Relaxed surfaces of Cs2Ca2HfNb2O10 (P21/c)

Miller indices refer to the conventional cell with roughly a = 16.7 Å, b = 5.6 Å, c = 5.6 Å, beta = 99.7°. A slab's termination, or an adsorbate's site, needn't be the most stable one. Unless it was free, the lattice is the bulk crystal's, which may come from another functional.

A (100) slab (4 Ca, 4 Cs, 2 Hf, 4 Nb and 20 O atoms), relaxed in r2SCAN:
34
Lattice="5.5958 0 0 0 5.6981 0 0 0 29.5634" pbc="T T F"
Cs 2.683 2.839 8.176
Cs 0.115 5.688 8.176
O 3.023 0.035 8.959
O 5.371 2.884 8.959
O 1.625 1.718 10.679
O 1.173 4.567 10.679
Nb 0.032 2.741 10.78
Nb 2.766 5.59 10.78
O 4.396 1.314 11.231
O 3.997 4.163 11.231
O 2.299 0.228 12.786
Ca 2.82 2.583 12.774
O 0.499 3.077 12.786
Ca 5.574 5.433 12.774
O 4.524 1.112 14.393
O 3.87 3.961 14.393
Hf 2.798 0.009 14.782
Hf 0 2.858 14.782
O 1.726 1.755 15.171
O 1.072 4.604 15.171
Ca 0.022 0.283 16.79
O 5.097 2.638 16.778
Ca 2.776 3.132 16.79
O 3.297 5.488 16.778
O 1.598 1.553 18.332
O 1.2 4.402 18.332
Nb 2.83 0.126 18.783
Nb 5.564 2.975 18.783
O 4.423 1.149 18.884
O 3.971 3.998 18.884
O 0.225 2.832 20.604
O 2.573 5.681 20.604
Cs 5.48 0.028 21.388
Cs 2.913 2.877 21.388
